Relaxed surfaces of GeSc5Nb18S36 (P312)

Miller indices refer to the conventional cell with roughly a = 5.8 Å, c = 38.9 Å. A slab's termination, or an adsorbate's site, needn't be the most stable one. Unless it was free, the lattice is the bulk crystal's, which may come from another functional.

A (11-22) slab (4 Ge, 72 Nb, 144 S and 20 Sc atoms), relaxed in r2SCAN+rVV10:
240
Lattice="10.0297 0 0 0 39.3549 0 0 0 26.3772" pbc="T T F"
S 1.725 7.964 6.812
S 4.849 4.577 7.219
S 1.68 2.098 7.371
S 8.409 2.397 7.367
S 1.701 35.859 7.549
S 8.389 36.014 7.541
S 5.024 35.981 7.556
Nb 0.241 9.588 7.907
Nb 3.184 9.608 7.947
Nb 6.781 9.589 7.94
Sc 3.221 6.406 8.045
S 8.472 11.286 8.12
S 5.031 11.29 8.16
S 3.381 17.772 8.222
S 6.767 17.802 8.178
S 0.064 17.887 8.238
Ge 9.938 0.694 8.301
S 1.685 11.446 8.263
Nb 0.152 3.554 8.609
Nb 6.652 3.551 8.589
Nb 1.702 22.798 8.594
Nb 5.065 22.837 8.59
Nb 8.442 22.812 8.592
Nb 3.282 3.397 8.65
S 0.082 14.796 8.696
S 6.722 14.764 8.663
S 4.958 8.076 8.756
S 8.529 8.092 8.787
S 3.388 14.701 8.754
Sc 8.386 19.462 8.908
S 3.332 24.56 8.897
S 6.796 24.573 8.9
S 0.072 24.552 8.962
S 1.735 31.144 9.037
S 5.097 28.301 9.058
S 8.404 31.111 9.054
S 5.064 31.268 9.09
Nb 0.03 36.166 9.294
Nb 3.331 36.218 9.287
Nb 6.723 36.171 9.277
Nb 1.733 16.435 9.417
Nb 8.461 16.386 9.41
Nb 5.026 16.466 9.402
S 1.704 28.044 9.435
S 3.402 21.303 9.527
S 8.417 27.98 9.502
S 0.058 21.308 9.573
S 6.738 21.339 9.564
Sc 5.096 13.327 9.8
Sc 5.059 26.023 9.782
Sc 3.352 32.84 9.783
S 5.053 37.879 10.041
S 1.669 37.883 10.071
S 8.374 37.857 10.071
S 3.315 5.226 10.249
S 0.09 5.312 10.204
S 6.707 5.293 10.175
Nb 0.017 29.729 10.205
Nb 3.404 29.743 10.189
Nb 6.792 29.789 10.179
Nb 5.06 10.06 10.406
Nb 8.412 10.099 10.376
Nb 1.767 10.159 10.399
S 8.38 34.678 10.426
S 0.01 2.059 10.496
S 6.676 2.113 10.466
S 1.688 34.719 10.485
S 5.034 34.719 10.454
S 3.373 2.056 10.612
Sc 0.076 26.576 10.617
Sc 8.43 6.957 11.069
S 0.048 11.797 11.107
S 6.744 11.793 11.137
S 1.726 18.281 11.088
S 5.093 18.286 11.094
S 8.403 18.258 11.105
Nb 3.37 23.276 11.143
S 3.417 11.814 11.169
Nb 0.061 23.269 11.187
Nb 6.787 23.276 11.152
Nb 1.678 3.74 11.341
Nb 5.033 3.811 11.329
Nb 8.396 3.765 11.285
S 0.117 8.718 11.588
S 3.366 8.676 11.59
S 6.721 8.699 11.645
S 1.75 15.189 11.576
S 5.079 15.203 11.585
S 8.394 15.172 11.581
Ge 5.046 0.385 11.841
Sc 3.412 20.051 11.776
S 1.731 24.995 11.908
S 8.427 24.992 11.901
S 0.069 31.526 11.911
S 3.386 31.522 11.934
S 6.713 31.532 11.908
S 5.079 24.959 11.964
Nb 1.698 36.545 12.168
Nb 5.042 36.519 12.17
Nb 8.38 36.536 12.16
Nb 0.054 16.902 12.268
Nb 3.412 16.875 12.31
Nb 6.741 16.88 12.312
S 3.409 28.389 12.308
S 6.72 28.411 12.292
S 1.726 21.887 12.425
S 5.085 21.9 12.402
S 8.417 21.884 12.402
S 0.052 28.428 12.363
Sc 8.399 33.299 12.598
Sc 0.068 13.667 12.719
S 0.026 38.18 12.945
S 6.72 38.207 12.941
S 3.362 38.206 12.979
S 1.687 5.549 13.066
S 8.381 5.526 13.097
S 5.058 5.561 13.075
Nb 1.731 30.089 13.083
Nb 5.059 30.112 13.073
Nb 8.402 30.095 13.075
Nb 0.044 10.521 13.304
Nb 3.387 10.538 13.303
Nb 6.746 10.544 13.295
S 0.043 35.072 13.303
S 3.366 35.107 13.281
S 6.702 35.084 13.312
S 1.705 2.426 13.436
S 8.377 2.427 13.398
S 5.041 2.453 13.433
Sc 5.082 26.966 13.659
Sc 3.384 7.334 13.779
S 5.067 12.205 14.014
S 0.07 18.733 13.975
S 3.402 18.749 13.975
S 6.74 18.746 13.952
S 1.705 12.222 14.086
S 8.424 12.244 14.069
Nb 5.069 23.731 14.109
Nb 1.727 23.753 14.065
Nb 8.427 23.758 14.067
Nb 0.027 4.114 14.207
Nb 3.365 4.097 14.218
Nb 6.713 4.088 14.209
S 8.401 9.111 14.443
S 0.064 15.673 14.414
Ge 0.031 0.893 14.536
S 1.698 9.101 14.469
S 5.084 9.107 14.467
S 3.413 15.64 14.476
S 6.746 15.638 14.47
Sc 8.427 20.582 14.601
S 1.706 31.934 14.732
S 0.064 25.43 14.792
S 6.765 25.444 14.801
S 3.379 25.461 14.796
S 5.131 31.915 14.79
S 8.38 31.957 14.787
Nb 0.018 36.822 15.048
Nb 6.692 36.893 15.036
Nb 3.381 36.867 15.092
Nb 1.772 17.356 15.225
Nb 5.076 17.364 15.19
Nb 8.385 17.357 15.235
S 1.729 28.84 15.24
S 8.431 28.819 15.209
S 0.078 22.347 15.283
S 3.388 22.375 15.272
S 6.74 22.352 15.289
S 5.063 28.836 15.27
Sc 3.415 33.676 15.308
Sc 5.091 14.057 15.76
S 8.388 38.577 15.765
S 0.019 5.914 15.924
S 6.703 5.914 15.892
S 1.661 38.52 15.911
S 5.024 38.574 15.881
S 3.365 5.955 15.952
Nb 3.397 30.534 16.001
Nb 6.781 30.474 15.978
Nb 0.045 30.573 15.971
S 8.33 35.407 16.128
Nb 1.777 10.844 16.198
Nb 5.032 10.904 16.172
Nb 8.419 10.89 16.188
S 1.692 35.34 16.202
S 5.105 35.321 16.173
S 6.684 2.75 16.306
S 0.038 2.754 16.336
S 3.36 2.775 16.306
Sc 8.366 7.792 16.594
Sc 0.044 14.61 16.595
Sc 0.081 27.306 16.577
S 1.724 19.294 16.813
S 5.073 19.325 16.804
S 6.718 12.589 16.942
S 3.403 12.652 16.875
S 8.417 19.33 16.851
Nb 0.011 24.167 16.975
Nb 3.446 24.247 16.967
Nb 6.748 24.198 16.96
Nb 8.345 4.415 17.091
Nb 1.708 4.462 17.101
Nb 5.044 4.467 17.084
S 0.05 9.365 17.288
S 3.389 9.522 17.323
S 6.75 9.489 17.34
S 0.083 12.332 17.319
S 5.087 16.081 17.415
S 1.781 16.06 17.477
S 8.347 16.073 17.481
Sc 3.372 21.171 17.469
S 8.403 25.932 17.623
S 3.514 32.54 17.59
S 9.972 32.557 17.621
S 5.097 25.837 17.681
S 1.707 25.869 17.714
Nb 8.297 37.236 17.727
Nb 0.05 17.796 17.788
Nb 3.428 17.821 17.785
Nb 6.717 17.835 17.783
Nb 1.637 37.082 17.788
Nb 5.167 37.079 17.769
Ge 4.923 0.584 18.076
S 5.079 22.746 18.139
S 6.7 29.187 18.114
S 1.752 22.83 18.199
S 8.396 22.861 18.155
S 0.016 29.343 18.218
S 3.458 29.347 18.257
Sc 8.236 34.227 18.332
Nb 1.766 31.044 18.437
Nb 8.199 31.025 18.43
Nb 5.256 31.045 18.47
S 3.374 4.619 18.836
S 0.009 4.652 18.821
S 6.716 4.774 18.828
S 3.394 38.236 19.011
S 6.695 38.535 19.006
S 9.863 36.056 19.158
S 6.74 32.669 19.566

A (2-1-15) slab (4 Ge, 72 Nb, 144 S and 20 Sc atoms), relaxed in r2SCAN+rVV10 with the first 90 atoms held:
240
Lattice="10.0297 0 0 5.0148 41.5313 0 0 0 25.631" pbc="T T F"
S 3.338 18.448 10.847
S 6.678 18.439 10.869
S 10.043 18.443 10.86
Nb 3.343 13.192 10.965
Nb 6.686 13.204 10.97
Nb 10.03 13.215 10.974
S 6.683 35.48 11.022
S 10.036 35.482 11.017
S 13.37 35.484 11.012
Sc 13.373 30.34 11.165
S 3.33 25.158 11.294
S 6.695 25.161 11.286
S 10.035 25.153 11.308
Nb 5.015 6.141 11.432
Nb 1.672 6.153 11.437
Nb 8.358 6.164 11.441
S 1.666 0.917 11.536
S 5.028 0.913 11.548
S 8.351 0.909 11.557
Sc 5.015 23.281 11.628
S 3.337 4.348 11.781
S 6.678 4.34 11.804
S 10.044 4.343 11.795
S 10.035 21.396 11.943
Nb 8.358 40.618 11.898
Nb 11.701 40.632 11.903
Nb 5.015 40.653 11.911
S 3.33 21.391 11.956
S 6.694 21.388 11.966
Sc 3.343 16.224 12.093
S 3.33 11.057 12.229
S 6.694 11.061 12.22
S 10.035 11.053 12.242
Nb 6.686 33.348 12.283
Nb 10.03 33.326 12.275
Nb 13.373 33.361 12.288
S 6.678 28.109 12.381
S 10.044 28.105 12.391
S 13.367 28.1 12.405
Sc 5.015 9.168 12.558
S 5.028 31.536 12.638
S 8.351 31.539 12.629
S 11.696 31.531 12.649
Nb 8.358 26.285 12.745
Nb 11.701 26.295 12.749
Nb 5.015 26.307 12.754
S 3.33 7.29 12.891
S 6.695 7.287 12.899
S 10.035 7.295 12.877
Sc 3.343 2.108 13.021
Nb 6.686 19.245 13.216
Nb 10.03 19.233 13.212
Nb 3.343 19.256 13.221
S 5.021 38.498 13.168
S 8.355 38.496 13.173
S 11.698 38.499 13.164
S 3.338 14.001 13.339
S 6.678 14.009 13.317
S 10.043 14.006 13.325
Ge 10.03 36.485 13.45
S 5.029 17.433 13.574
S 8.353 17.438 13.561
S 11.693 17.43 13.583
Nb 1.672 12.194 13.683
Nb 5.015 12.206 13.688
Nb 8.358 12.183 13.679
S 5.021 34.473 13.731
S 8.355 34.475 13.726
S 11.698 34.471 13.736
Sc 8.358 29.331 13.878
S 5.02 24.144 14.022
S 8.345 24.149 14.008
S 11.71 24.152 14
Nb 10.03 5.132 14.146
Nb 6.686 5.144 14.15
Nb 3.343 5.155 14.154
Sc 10.03 22.272 14.342
S 5.028 41.435 14.262
S 8.351 41.431 14.271
S 11.696 41.439 14.25
S 1.663 3.33 14.518
S 5.029 3.334 14.508
S 8.352 3.339 14.495
Nb 6.686 39.622 14.616
Nb 10.03 39.644 14.624
Nb 13.373 39.609 14.612
S 5.02 20.387 14.657
S 8.344 20.382 14.67
S 11.709 20.378 14.679
Sc 8.358 15.215 14.807
S 3.328 14.207 6.69
S 8.07 7.376 6.863
S 4.759 7.818 6.983
S 10.319 9.343 7.47
S 13.145 34.549 7.683
S 8.46 40.338 7.726
S 11.674 40.462 7.709
S 6.678 15.811 7.794
S 10.057 15.901 7.797
S 9.798 35.035 7.825
S 5.065 40.503 7.786
S 8.349 19.396 8.038
Nb 3.369 21.118 8.037
Nb 6.613 21.129 8.022
Nb 10.092 21.129 8.013
S 5.006 19.329 8.098
S 11.735 19.348 8.097
S 5.482 36.429 8.237
Ge 10.113 38.727 8.186
S 3.374 1.682 8.386
Nb 1.748 14.309 8.425
Nb 4.9 14.257 8.442
Nb 8.418 14.261 8.5
S 8.364 26.043 8.593
S 5.033 26.207 8.595
S 11.701 26.166 8.572
Nb 6.595 7.115 8.691
Nb 9.777 7.313 8.661
S 6.736 1.837 8.76
S 1.532 5.568 8.835
Nb 3.521 7.159 8.777
S 10.08 1.959 8.881
Sc 10.063 24.357 8.957
S 5.045 5.242 9.056
S 8.292 5.341 9.072
S 8.353 22.448 9.144
Nb 1.66 0.036 9.167
Nb 5.05 0.028 9.18
Nb 8.421 0.06 9.195
S 11.735 22.446 9.224
S 5.011 22.483 9.203
S 8.355 28.91 9.218
Sc 8.34 17.181 9.274
Sc 3.068 3.813 9.395
S 1.692 12.137 9.417
S 5.027 12.113 9.434
S 8.339 12.059 9.472
Nb 11.669 34.308 9.52
Nb 4.811 34.444 9.484
Nb 8.515 34.352 9.59
Sc 10.107 10.188 9.699
S 11.746 29.095 9.663
S 5.027 29.167 9.734
S 6.573 32.717 9.702
S 10.095 32.466 9.861
S 13.318 32.513 9.908
Nb 3.391 27.302 10.028
Nb 6.639 27.25 9.994
Nb 10.046 27.28 10.015
Sc 8.334 3.064 10.205
S 1.706 8.286 10.168
S 8.246 8.34 10.203
S 5.026 8.381 10.196
Sc 8.182 31.043 10.248
Ge 5.249 37.417 10.293
Nb 5.023 20.248 10.448
Nb 11.692 20.249 10.461
Nb 8.364 20.26 10.463
S 10.047 39.442 10.538
S 6.7 39.506 10.472
S 13.382 39.495 10.465
S 8.357 15.042 10.736
S 5.021 15.075 10.662
S 11.695 15.081 10.667
S 1.696 9.996 14.829
S 8.327 9.959 14.766
S 5.005 9.951 14.95
Nb 5 32.293 14.981
Nb 8.376 32.335 15.01
Nb 11.704 32.326 14.988
S 5.002 27.111 15.127
S 8.355 27.092 15.114
S 11.71 27.105 15.112
S 13.363 30.472 15.232
S 6.679 30.456 15.306
S 10.045 30.455 15.313
Sc 10.04 8.134 15.412
Nb 3.349 25.275 15.509
Nb 6.669 25.298 15.502
Nb 10.041 25.293 15.519
S 1.687 6.251 15.697
S 5.027 6.286 15.674
S 8.32 6.301 15.666
Sc 3.329 14.435 15.747
S 6.708 37.383 15.842
Sc 8.352 1.175 15.87
Nb 8.392 18.239 15.938
Nb 5.017 18.252 15.948
S 10.027 37.389 15.878
S 13.361 37.398 15.876
Nb 11.641 18.291 15.967
Ge 5.022 35.192 16.043
S 8.36 12.917 16.116
Nb 9.963 11.019 16.237
Nb 6.77 11.074 16.239
S 1.564 12.865 16.191
S 5.098 12.887 16.212
S 10.021 16.383 16.238
Nb 3.317 11.118 16.29
S 6.717 16.426 16.298
S 6.697 33.404 16.54
S 10.052 33.426 16.534
S 13.338 33.451 16.503
Nb 4.978 4.121 16.745
Nb 8.372 4.13 16.706
S 3.315 16.61 16.712
S 6.717 23.091 16.729
Sc 13.339 28.345 16.716
Nb 1.709 4.102 16.75
S 3.333 23.083 16.832
S 10.02 23.053 16.761
Sc 5.044 21.18 17.011
Nb 5.064 38.72 17.013
Nb 8.363 38.74 17.01
Nb 11.653 38.72 17.031
S 6.707 40.504 17.011
S 10.022 40.514 17.013
S 13.366 40.461 17.046
Sc 4.981 8.487 17.087
S 6.679 2.51 17.376
S 10.042 2.491 17.379
S 10.036 19.336 17.371
S 6.672 19.36 17.401
S 3.344 19.482 17.374
Nb 6.739 31.233 17.546
Nb 9.921 31.283 17.53
Nb 13.453 31.256 17.468
S 10.017 9.167 17.628
Nb 8.377 24.417 17.924
Nb 11.617 24.402 17.949
S 3.331 26.126 17.946
S 6.715 26.186 17.873
S 10.016 26.207 17.874
S 6.839 9.589 18.038
Nb 5.082 24.397 17.955
S 3.242 9.759 18.143
S 5.056 29.611 18.16
S 11.695 29.736 18.203
S 3.353 4.341 18.441
S 8.333 31.375 19.275

A (10-10) slab (3 Ge, 54 Nb, 108 S and 15 Sc atoms), relaxed in r2SCAN+rVV10 with the first 78 atoms held:
180
Lattice="5.7906 0 0 0 38.9265 0 0 0 29.9586" pbc="T T F"
S 4.82 1.788 12.477
Nb 2.895 3.347 12.473
S 4.814 4.922 12.479
S 0.977 8.224 12.482
Nb 2.895 9.795 12.473
S 0.976 11.368 12.465
S 4.814 14.668 12.465
Nb 2.895 16.241 12.473
S 4.815 17.813 12.482
S 0.976 21.113 12.482
Nb 2.895 22.686 12.473
S 0.976 24.258 12.465
S 4.815 27.558 12.465
Nb 2.895 29.131 12.473
S 4.814 30.703 12.482
S 0.977 34.004 12.479
Nb 2.895 35.579 12.473
S 0.97 37.138 12.477
Ge 0 0 14.145
S 1.93 1.788 14.139
Nb 0 3.37 14.145
S 1.931 4.922 14.132
S 3.862 8.224 14.131
Nb 0 9.782 14.145
S 3.848 11.368 14.14
Sc 0 13.011 14.145
S 1.943 14.668 14.139
Nb 0 16.253 14.145
S 1.929 17.813 14.131
S 3.862 21.113 14.131
Nb 0 22.674 14.145
S 3.848 24.258 14.139
Sc 0 25.915 14.145
S 1.943 27.558 14.14
Nb 0 29.144 14.145
S 1.929 30.703 14.131
S 3.859 34.004 14.132
Nb 0 35.556 14.145
S 3.861 37.138 14.139
S 4.831 1.788 15.819
Nb 2.895 3.333 15.817
S 4.836 4.922 15.824
Sc 2.895 6.556 15.817
S 0.952 8.224 15.823
Nb 2.895 9.806 15.817
S 0.967 11.368 15.83
S 4.824 14.668 15.83
Nb 2.895 16.228 15.817
S 4.838 17.813 15.822
Sc 2.895 19.463 15.817
S 0.952 21.113 15.822
Nb 2.895 22.698 15.817
S 0.967 24.258 15.83
S 4.823 27.558 15.83
Nb 2.895 29.12 15.817
S 4.839 30.703 15.823
Sc 2.895 32.371 15.817
S 0.955 34.004 15.824
Nb 2.895 35.593 15.817
S 0.96 37.138 15.819
S 1.925 1.788 17.491
Nb 0 3.347 17.488
S 1.919 4.922 17.494
S 3.872 8.224 17.497
Nb 0 9.795 17.488
S 3.871 11.368 17.48
S 1.919 14.668 17.48
Nb 0 16.241 17.488
S 1.919 17.813 17.497
S 3.871 21.113 17.497
Nb 0 22.686 17.488
S 3.871 24.258 17.48
S 1.92 27.558 17.48
Nb 0 29.131 17.488
S 1.919 30.703 17.497
S 3.872 34.004 17.494
Nb 0 35.579 17.488
S 3.865 37.138 17.491
S 3.882 8.17 7.38
S 3.859 11.423 7.375
S 1.928 14.625 7.373
S 1.894 17.874 7.392
S 3.896 21.052 7.392
S 3.863 24.301 7.373
S 1.932 27.503 7.375
S 1.909 30.757 7.38
Nb 5.529 9.713 7.711
Nb 0.248 16.328 7.709
Nb 5.543 22.599 7.709
Nb 0.262 29.214 7.711
Sc 2.891 13.021 9.016
Sc 2.9 25.905 9.016
S 4.805 1.743 9.082
S 4.824 4.897 9.075
S 1.015 8.194 9.133
Nb 2.91 9.778 9.087
S 0.968 11.36 9.129
S 4.817 14.678 9.127
Nb 2.879 16.266 9.082
S 4.772 17.848 9.137
S 1.019 21.078 9.137
Nb 2.911 22.66 9.082
S 0.973 24.249 9.127
S 4.823 27.566 9.129
Nb 2.88 29.148 9.087
S 4.775 30.733 9.133
S 0.966 34.03 9.075
S 0.986 37.183 9.082
Ge 2.895 0 9.327
Nb 3.027 3.308 9.414
Nb 2.763 35.619 9.414
Sc 5.724 6.52 10.746
Sc 0.067 32.406 10.746
Nb 0.036 3.312 10.793
S 1.926 4.948 10.835
S 3.833 8.226 10.809
Nb 5.79 9.801 10.799
S 3.849 11.365 10.806
S 1.94 14.676 10.802
Nb 5.786 16.235 10.797
S 1.947 17.818 10.807
Sc 0 19.463 10.82
S 3.844 21.109 10.807
Nb 0.005 22.692 10.797
S 3.851 24.25 10.802
S 1.942 27.561 10.806
Nb 0.001 29.126 10.799
S 1.957 30.7 10.809
S 3.865 33.979 10.835
Nb 5.754 35.614 10.793
S 1.909 1.665 10.87
S 3.882 37.262 10.87
Ge 2.895 0 19.109
S 4.811 1.786 19.138
S 4.795 4.909 19.099
S 0.953 11.424 19.082
S 4.806 14.618 19.082
S 4.713 17.829 19.096
S 1.078 21.098 19.096
S 0.984 24.308 19.082
S 4.838 27.503 19.082
S 0.995 34.018 19.099
S 0.979 37.14 19.138
Nb 2.868 3.375 19.173
S 1.019 8.165 19.167
Nb 2.855 9.809 19.183
Nb 2.887 16.227 19.201
Nb 2.904 22.699 19.201
Nb 2.936 29.117 19.183
S 4.771 30.761 19.167
Nb 2.923 35.552 19.173
Sc 2.881 13.022 19.272
Sc 2.91 25.905 19.272
Sc 0 19.463 20.514
Nb 5.686 9.834 20.56
Nb 0.065 16.217 20.563
Nb 5.726 22.709 20.563
Nb 0.104 29.093 20.56
Sc 5.578 6.532 20.739
Sc 0.212 32.394 20.739
S 1.856 1.768 20.838
Nb 5.73 3.339 20.849
Nb 0.061 35.587 20.849
S 3.935 37.158 20.838
S 1.856 4.961 20.85
S 3.855 11.404 20.894
S 1.905 14.659 20.909
S 3.886 24.267 20.909
S 1.936 27.522 20.894
S 3.935 33.965 20.85
S 3.883 8.289 21.002
S 1.908 30.638 21.002
S 1.784 17.835 21.053
S 4.007 21.092 21.053
Nb 3.129 3.275 22.23
Nb 2.661 35.652 22.23
S 4.772 1.744 22.586
S 4.821 5.008 22.556
S 0.969 33.918 22.556
S 1.019 37.182 22.586

A (10-13) slab (3 Ge, 54 Nb, 108 S and 15 Sc atoms), relaxed in r2SCAN+rVV10 with the first 92 atoms held:
180
Lattice="5.7906 0 0 2.8953 41.7326 0 0 0 30.7705" pbc="T T F"
S 4.814 1.576 11.709
Nb 5.791 34.405 11.846
Nb 5.791 6.737 11.905
Nb 2.895 20.57 11.875
S 4.838 11.876 12.094
S 1.943 25.707 12.063
S 4.825 39.787 12.128
S 3.855 35.845 12.406
S 3.863 8.188 12.481
S 6.757 22.02 12.45
Nb 5.791 27.184 12.64
Nb 2.895 13.352 12.67
Nb 2.895 41.261 12.704
S 6.767 32.318 12.838
S 0.977 4.655 12.902
S 3.871 18.485 12.871
S 4.824 14.813 13.22
S 7.719 28.644 13.188
S 1.931 0.98 13.251
Nb 5.791 19.955 13.43
Nb 2.895 33.79 13.4
Nb 2.895 6.124 13.46
S 4.823 25.098 13.64
S 1.929 11.266 13.671
S 7.726 39.181 13.695
S 0.976 7.594 14.019
S 3.871 21.425 13.989
S 6.761 35.243 13.965
Nb 5.791 12.727 14.22
Nb 2.895 26.559 14.19
Nb 5.791 40.623 14.249
S 3.862 4.06 14.44
S 6.757 17.89 14.409
S 3.859 31.722 14.38
S 4.836 0.37 14.829
S 1.943 14.203 14.797
S 4.839 28.034 14.766
Nb 5.791 5.509 15.015
Nb 2.895 19.341 14.985
Nb 5.791 33.165 14.951
S 4.814 10.672 15.21
S 1.92 24.503 15.178
S 4.82 38.579 15.255
Sc 2.895 1.897 15.411
Sc 5.791 15.744 15.387
Sc 2.895 29.591 15.362
S 3.861 34.643 15.516
S 3.848 6.99 15.582
S 6.743 20.821 15.551
Nb 2.895 12.136 15.784
Nb 5.791 25.967 15.753
Nb 2.895 40.034 15.814
S 0.952 3.45 16.018
S 3.848 17.281 15.986
S 6.745 31.113 15.958
Sc 5.791 8.521 16.179
Sc 2.895 22.365 16.153
Ge 5.791 36.309 16.166
S 1.919 27.43 16.328
S 4.815 13.6 16.359
S 4.814 41.501 16.387
Nb 2.895 32.598 16.524
Nb 2.895 4.929 16.583
Nb 5.791 18.762 16.553
S 4.838 23.899 16.741
S 1.943 10.068 16.771
S 7.721 37.979 16.805
S 3.862 20.212 17.128
S 6.751 34.038 17.083
S 0.967 6.381 17.158
Nb 5.791 11.545 17.348
Nb 2.895 25.377 17.317
Nb 5.791 39.453 17.381
S 6.767 16.677 17.548
S 3.872 30.511 17.515
S 3.872 2.847 17.579
S 1.929 13.005 17.898
S 4.824 26.836 17.866
S 7.722 40.905 17.929
Nb 5.791 4.316 18.138
Nb 2.895 18.147 18.108
Nb 5.791 31.982 18.078
S 4.824 9.459 18.348
S 1.928 23.29 18.317
S 4.831 37.373 18.373
S 3.865 33.435 18.643
S 3.871 5.786 18.697
S 6.767 19.617 18.667
Nb 2.895 10.919 18.898
Nb 5.791 24.752 18.868
Nb 2.895 38.815 18.927
S 6.755 29.915 19.057
S 7.719 41.471 7.373
S 3.882 6.459 8.13
S 6.781 20.249 8.115
Nb 3.189 1.049 8.227
S 4.802 2.831 8.548
S 4.798 13.045 8.909
S 1.919 26.848 8.882
Nb 5.529 7.781 8.997
Nb 2.627 21.603 8.976
S 4.776 40.925 9.021
S 3.85 9.49 9.303
S 6.732 23.301 9.262
Nb 5.762 0.673 9.561
S 6.704 33.52 9.635
Nb 6.01 28.134 9.719
S 1.009 5.845 9.771
Nb 3.094 14.318 9.761
S 3.886 19.655 9.752
S 4.745 16.107 9.932
S 7.68 29.903 9.879
S 1.898 2.169 10.105
Nb 2.902 7.334 10.293
Nb 5.786 21.15 10.258
S 4.733 26.24 10.541
Nb 2.743 34.854 10.514
S 1.831 12.411 10.573
S 7.689 40.364 10.595
Sc 5.728 3.706 10.675
Sc 2.971 17.523 10.824
Sc 5.956 31.401 10.752
S 6.792 36.502 10.753
S 0.971 8.801 10.915
S 3.865 22.629 10.882
Nb 5.758 13.943 11.04
Nb 2.873 27.77 11.015
Nb 2.88 0.109 11.136
S 3.834 5.265 11.342
S 6.746 19.081 11.298
S 3.895 32.851 11.296
Sc 5.843 24.137 11.423
Sc 2.947 10.307 11.453
S 4.756 29.272 11.594
Ge 2.692 38.137 11.575
S 1.831 15.434 11.654
S 1.012 2.214 19.135
S 3.925 16.066 19.072
S 1.953 26.213 19.428
S 4.817 12.415 19.464
S 4.795 40.361 19.505
Nb 2.854 3.726 19.74
Nb 5.763 17.553 19.705
Nb 2.913 31.348 19.653
S 1.852 8.843 19.941
S 4.759 22.66 19.907
Sc 5.611 0.102 20.032
Sc 2.805 14.004 19.965
S 7.668 36.724 19.953
Sc 5.861 27.789 20.068
S 0.987 5.302 20.23
S 3.881 19.115 20.204
S 6.741 32.861 20.205
Nb 5.993 38.319 20.239
Nb 5.779 10.362 20.524
Nb 2.884 24.162 20.492
S 3.877 29.28 20.622
Ge 2.856 34.27 20.664
Sc 3.079 6.747 20.779
S 6.813 15.457 20.837
Sc 5.964 20.553 20.761
S 3.901 1.656 20.901
Nb 5.674 3.293 21.02
S 1.847 11.901 20.984
Nb 2.788 17.095 20.988
S 4.737 25.699 20.965
S 7.775 39.722 21.133
Nb 5.81 30.758 21.253
S 1.897 22.035 21.631
S 4.788 8.248 21.671
Nb 3.092 9.99 21.81
Nb 6.005 23.802 21.783
S 3.921 32.222 21.803
S 3.808 4.628 21.902
S 6.705 18.425 21.872
S 6.755 28.612 22.224
S 4.789 11.318 22.626
S 1.921 25.085 22.619
Nb 2.665 30.301 22.552
S 6.793 31.616 23.417
